Relaxed surfaces of ZrTaN (P4/nmm)

Miller indices refer to the conventional cell with roughly a = 3.3 Å, c = 7.9 Å. A slab's termination, or an adsorbate's site, needn't be the most stable one. Unless it was free, the lattice is the bulk crystal's, which may come from another functional.

A (001) slab with H added as an adsorbate (1 H, 8 N, 8 Ta and 8 Zr atoms), relaxed in RPBE with the first 12 atoms held:
25
Lattice="6.7239 0 0 0 6.7239 0 0 0 20.6493" pbc="T T F"
N 0.84 0.84 6.215
N 4.202 0.84 6.215
N 0.84 4.202 6.215
N 4.202 4.202 6.215
Zr 2.521 2.521 6.424
Zr 5.883 2.521 6.424
Zr 2.521 5.883 6.424
Zr 5.883 5.883 6.424
Ta 0.84 0.84 8.39
Ta 4.202 0.84 8.39
Ta 0.84 4.202 8.39
Ta 4.202 4.202 8.39
Ta 2.522 2.522 9.821
Ta 5.884 2.521 9.781
Ta 2.521 5.884 9.781
Ta 5.884 5.884 9.76
Zr 0.791 0.791 11.716
Zr 4.249 0.789 11.716
Zr 0.789 4.249 11.716
Zr 4.251 4.251 11.716
N 5.882 2.521 11.968
N 2.521 5.882 11.968
N 5.88 5.88 11.973
N 2.518 2.518 12.12
H 2.524 2.524 13.149

A (001) slab with H added as an adsorbate (1 H, 8 N, 8 Ta and 8 Zr atoms), relaxed in RPBE with the first 12 atoms held:
25
Lattice="6.7239 0 0 0 6.7239 0 0 0 20.6493" pbc="T T F"
N 0.84 0.84 6.215
N 4.202 0.84 6.215
N 0.84 4.202 6.215
N 4.202 4.202 6.215
Zr 2.521 2.521 6.424
Zr 5.883 2.521 6.424
Zr 2.521 5.883 6.424
Zr 5.883 5.883 6.424
Ta 0.84 0.84 8.39
Ta 4.202 0.84 8.39
Ta 0.84 4.202 8.39
Ta 4.202 4.202 8.39
Ta 2.509 2.509 9.759
Ta 5.896 2.509 9.759
Ta 2.509 5.896 9.759
Ta 5.896 5.896 9.759
Zr 4.202 0.84 11.744
Zr 0.84 4.202 11.744
Zr 4.202 4.202 11.738
N 2.534 2.534 11.909
N 5.87 2.534 11.909
N 2.534 5.87 11.909
N 5.87 5.87 11.909
Zr 0.84 0.84 12.012
H 0.84 0.84 13.927

A (001) slab with O added as an adsorbate (8 N, 1 O, 8 Ta and 8 Zr atoms), relaxed in RPBE with the first 12 atoms held:
25
Lattice="6.7239 0 0 0 6.7239 0 0 0 20.6493" pbc="T T F"
N 0.84 0.84 6.215
N 4.202 0.84 6.215
N 0.84 4.202 6.215
N 4.202 4.202 6.215
Zr 2.521 2.521 6.424
Zr 5.883 2.521 6.424
Zr 2.521 5.883 6.424
Zr 5.883 5.883 6.424
Ta 0.84 0.84 8.39
Ta 4.202 0.84 8.39
Ta 0.84 4.202 8.39
Ta 4.202 4.202 8.39
Ta 2.475 5.883 9.741
Ta 5.93 5.883 9.741
Ta 2.486 2.521 9.798
Ta 5.919 2.521 9.798
Zr 4.202 0.824 11.711
Zr 4.202 4.219 11.711
N 2.783 5.883 11.766
N 5.622 5.883 11.766
N 2.46 2.521 11.951
N 5.945 2.521 11.951
Zr 0.84 0.739 12.064
Zr 0.84 4.304 12.064
O 0.84 5.883 13.36

A (001) slab with O added as an adsorbate (8 N, 1 O, 8 Ta and 8 Zr atoms), relaxed in RPBE with the first 12 atoms held:
25
Lattice="6.7239 0 0 0 6.7239 0 0 0 20.6493" pbc="T T F"
N 0.84 0.84 6.215
N 4.202 0.84 6.215
N 0.84 4.202 6.215
N 4.202 4.202 6.215
Zr 2.521 2.521 6.424
Zr 5.883 2.521 6.424
Zr 2.521 5.883 6.424
Zr 5.883 5.883 6.424
Ta 0.84 0.84 8.39
Ta 4.202 0.84 8.39
Ta 0.84 4.202 8.39
Ta 4.202 4.202 8.39
Ta 2.486 2.486 9.787
Ta 5.919 2.486 9.787
Ta 2.486 5.919 9.787
Ta 5.919 5.919 9.787
Zr 4.202 0.842 11.761
Zr 0.842 4.202 11.761
Zr 4.204 4.204 11.767
N 2.568 2.568 11.903
N 5.84 2.567 11.903
N 2.567 5.84 11.903
N 5.841 5.841 11.904
Zr 0.84 0.84 12.39
O 0.844 0.844 14.169

A (001) slab (8 N, 8 Ta and 8 Zr atoms), relaxed in RPBE with the first 12 atoms held:
24
Lattice="6.7239 0 0 0 6.7239 0 0 0 20.6493" pbc="T T F"
N 0.84 0.84 6.215
N 4.202 0.84 6.215
N 0.84 4.202 6.215
N 4.202 4.202 6.215
Zr 2.521 2.521 6.424
Zr 5.883 2.521 6.424
Zr 2.521 5.883 6.424
Zr 5.883 5.883 6.424
Ta 0.84 0.84 8.39
Ta 4.202 0.84 8.39
Ta 0.84 4.202 8.39
Ta 4.202 4.202 8.39
Ta 2.522 2.521 9.768
Ta 5.883 2.521 9.768
Ta 2.522 5.883 9.768
Ta 5.883 5.883 9.768
Zr 0.84 0.841 11.732
Zr 4.202 0.84 11.731
Zr 0.84 4.202 11.732
Zr 4.202 4.203 11.731
N 2.52 2.521 11.944
N 5.885 2.521 11.944
N 2.521 5.883 11.944
N 5.883 5.883 11.944
